Relaxed surfaces of Ta2Ba4K3Cs3O12 (C2/m)

Miller indices refer to the conventional cell with roughly a = 6.4 Å, b = 11.1 Å, c = 13.4 Å, beta = 108.5°. A slab's termination, or an adsorbate's site, needn't be the most stable one. Unless it was free, the lattice is the bulk crystal's, which may come from another functional.

A (001) slab (8 Ba, 6 Cs, 6 K, 24 O and 4 Ta atoms), relaxed in r2SCAN+rVV10:
48
Lattice="6.4183 0 0 0.0228 11.1036 0 0 0 29.0465" pbc="T T F"
Cs 2.725 6.492 8.269
Cs 0.378 2.906 8.455
Cs 0.398 10.108 8.455
O 1.114 0.95 10.256
O 5.108 2.409 10.386
O 1.784 5.052 10.393
O 4.265 6.483 10.438
O 1.797 7.931 10.403
O 5.122 10.588 10.381
Ba 2.73 2.783 11.361
Ba 2.748 10.193 11.366
Ta 5.909 0.944 11.54
Ba 5.854 4.684 11.502
Ba 5.857 8.287 11.479
Ta 2.637 6.484 11.638
O 0.392 10.593 12.613
O 4.238 0.94 12.656
O 0.356 2.387 12.651
O 3.464 5.017 12.704
O 0.956 6.486 12.738
O 3.487 7.935 12.718
K 1.59 0.916 14.482
K 4.819 2.776 14.523
K 1.622 8.328 14.523
K 4.956 10.226 14.47
K 1.63 4.636 14.565
K 4.706 6.429 14.577
O 6.175 0.535 16.342
O 6.175 8.72 16.329
O 2.287 10.169 16.308
O 2.864 3.165 16.396
O 5.401 4.612 16.391
O 2.851 6.062 16.433
Ta 0.606 10.172 17.409
Ba 3.785 0.868 17.545
Ta 3.73 4.607 17.506
Ba 3.805 8.368 17.567
Ba 0.491 2.768 17.685
Ba 0.495 6.462 17.681
O 1.447 8.724 18.644
O 5.396 10.173 18.609
O 1.437 0.5 18.653
O 4.531 3.143 18.661
O 4.54 6.068 18.665
O 2.106 4.602 18.791
Cs 2.842 2.645 20.592
Cs 2.846 6.547 20.592
Cs 0.518 10.164 20.778

A (132) slab (16 Ba, 12 Cs, 12 K, 48 O and 8 Ta atoms), relaxed in r2SCAN+rVV10:
96
Lattice="11.1036 0 0 -3.6639 15.28 0 0 0 25.825" pbc="T T F"
Cs 4.615 4.653 8.071
K -2.91 12.431 8.388
Cs 0.937 4.871 8.613
Cs 8.368 5.054 8.62
O 2.794 7.086 8.712
O 6.962 7.547 8.835
Ba 4.649 8.848 8.769
Ba 0.939 8.892 8.782
O -1.352 7.559 8.874
K 0.99 12.747 8.919
K 4.469 12.732 8.911
O 6.493 14.494 8.917
Ba 0.926 0.92 8.952
Ba 8.323 1.007 8.958
O -1.397 10.306 8.989
O 6.942 10.273 8.987
O 2.356 14.949 9.046
O 3.247 2.361 9.091
O -0.453 14.905 9.137
O 5.983 2.389 9.203
Ta 8.339 8.869 9.24
O 2.783 10.743 9.369
Ta 4.611 0.948 9.46
O 10.185 2.785 9.518
O 8.321 8.868 11.109
O 4.599 0.965 11.339
O 1.311 9.333 11.322
O 4.272 9.328 11.292
Ta 2.792 10.713 11.387
O 0.589 1.412 11.481
O 8.71 1.396 11.493
Ta 10.2 2.816 11.521
Ba -0.874 10.822 11.514
Ba 6.447 10.851 11.493
O 1.345 12.149 11.494
O 4.242 12.156 11.495
Ba 2.755 3.001 11.635
O 0.528 4.232 11.574
O 8.753 4.248 11.591
Cs 6.405 6.633 11.567
Cs -0.841 6.669 11.621
Cs 2.785 6.789 11.555
K 2.829 14.305 11.637
K 6.561 14.446 11.628
Ba 6.544 2.908 11.693
K -1.122 14.461 11.713
O -2.751 12.505 12.281
O 4.642 4.616 12.423
O 2.797 10.664 13.402
O 10.19 2.775 13.544
K 8.562 0.819 14.112
Ba 0.896 12.372 14.132
K 0.879 0.834 14.197
K 4.61 0.975 14.188
Cs 8.281 8.611 14.204
O -1.313 11.032 14.234
Ba 4.685 12.279 14.19
O 3.198 3.124 14.33
O 6.094 3.131 14.331
Ba 0.993 4.429 14.332
Ba 8.314 4.458 14.311
Cs 4.655 8.491 14.27
Cs 1.035 8.647 14.258
O 6.911 11.048 14.251
Ta -2.76 12.464 14.304
O -1.27 13.884 14.332
O 6.851 13.868 14.344
Ta 4.648 4.567 14.438
O 6.129 5.947 14.503
O 3.168 5.952 14.533
O 2.841 14.315 14.486
O -0.881 6.412 14.716
O -2.745 12.495 16.307
Ta 2.829 14.332 16.365
O 4.657 4.537 16.456
Ta -0.899 6.411 16.585
O 1.457 12.891 16.622
O 7.893 0.375 16.688
O 4.193 12.919 16.734
O 5.084 0.331 16.779
O 0.498 5.007 16.838
O 8.837 4.974 16.836
O 0.947 0.786 16.908
K 2.971 2.548 16.914
K 6.45 2.533 16.906
Ba -0.884 14.273 16.867
Ba 6.514 14.36 16.873
Ba 6.501 6.388 17.043
O 0.478 7.733 16.99
O 8.792 7.721 16.951
Ba 2.79 6.432 17.056
O 4.645 8.194 17.113
Cs -0.929 10.226 17.205
Cs 6.502 10.409 17.212
K 10.349 2.849 17.437
Cs 2.825 10.627 17.753

A (001) slab (16 Ba, 12 Cs, 12 K, 48 O and 8 Ta atoms), relaxed in r2SCAN+rVV10 with the first 54 atoms held:
96
Lattice="6.4183 0 0 0.0228 11.1036 0 0 0 41.713" pbc="T T F"
K 1.504 0.866 14.523
K 4.819 2.776 14.523
K 1.716 4.685 14.523
K 4.725 6.418 14.523
K 1.622 8.328 14.523
K 4.937 10.237 14.523
O 6.111 0.534 16.395
O 2.916 3.171 16.371
O 5.433 4.62 16.371
O 2.913 6.085 16.395
O 6.137 8.723 16.371
O 2.235 10.172 16.371
Ba 3.74 0.924 17.528
Ba 0.545 2.78 17.528
Ta 3.753 4.627 17.531
Ba 0.542 6.476 17.528
Ba 3.765 8.332 17.528
Ta 0.555 10.179 17.531
O 1.372 0.515 18.67
O 4.588 3.177 18.693
O 2.086 4.624 18.67
O 4.593 6.067 18.67
O 1.391 8.729 18.693
O 5.307 10.175 18.67
Cs 5.88 0.935 20.856
Cs 2.683 2.791 20.856
Cs 5.879 4.631 20.856
Cs 2.682 6.487 20.856
Cs 5.903 8.343 20.856
Cs 2.681 10.183 20.856
O 3.969 1.355 23.042
O 0.057 2.799 23.042
O 3.973 4.245 23.02
O 0.771 6.907 23.042
O 3.277 8.35 23.042
O 0.775 9.797 23.02
Ba 1.601 0.946 24.185
Ta 4.808 2.795 24.182
Ba 1.598 4.642 24.185
Ba 4.822 6.498 24.185
Ta 1.611 8.347 24.182
Ba 4.819 10.193 24.185
O 5.648 1.337 25.317
O 3.129 2.802 25.342
O 5.645 4.251 25.342
O 2.451 6.889 25.317
O 6.349 8.354 25.342
O 2.447 9.803 25.342
K 3.837 1.004 27.19
K 0.427 2.737 27.19
K 3.742 4.646 27.19
K 0.639 6.556 27.19
K 3.648 8.289 27.19
K 0.544 10.198 27.19
Cs 2.727 6.491 8.246
Cs 0.377 2.88 8.45
Cs 0.403 10.089 8.459
O 1.115 0.94 10.261
O 5.108 2.402 10.389
O 1.787 5.052 10.374
O 4.269 6.497 10.416
O 1.793 7.933 10.385
O 5.122 10.584 10.382
Ba 2.728 2.776 11.366
Ba 2.749 10.195 11.372
Ta 5.906 0.937 11.545
Ba 5.858 4.681 11.482
Ba 5.856 8.291 11.485
Ta 2.639 6.489 11.609
O 0.382 10.581 12.622
O 4.238 0.934 12.658
O 0.359 2.378 12.653
O 3.479 5.021 12.669
O 0.963 6.484 12.725
O 3.479 7.936 12.706
O 1.18 0.938 28.988
O 5.082 2.401 29.044
O 5.105 10.59 29.007
O 1.784 5.044 29.06
O 4.323 6.488 29.055
O 1.784 7.945 29.091
Ta 5.922 0.933 30.104
Ba 2.703 2.741 30.231
Ta 2.655 6.485 30.168
Ba 2.729 10.234 30.228
Ba 5.834 4.646 30.347
Ba 5.835 8.331 30.341
O 4.293 0.925 31.297
O 0.356 2.37 31.339
O 3.453 5.02 31.324
O 3.462 7.942 31.331
O 0.373 10.592 31.328
O 1.028 6.483 31.452
Cs 1.766 4.542 33.263
Cs 1.762 8.436 33.254
Cs 5.834 0.931 33.467
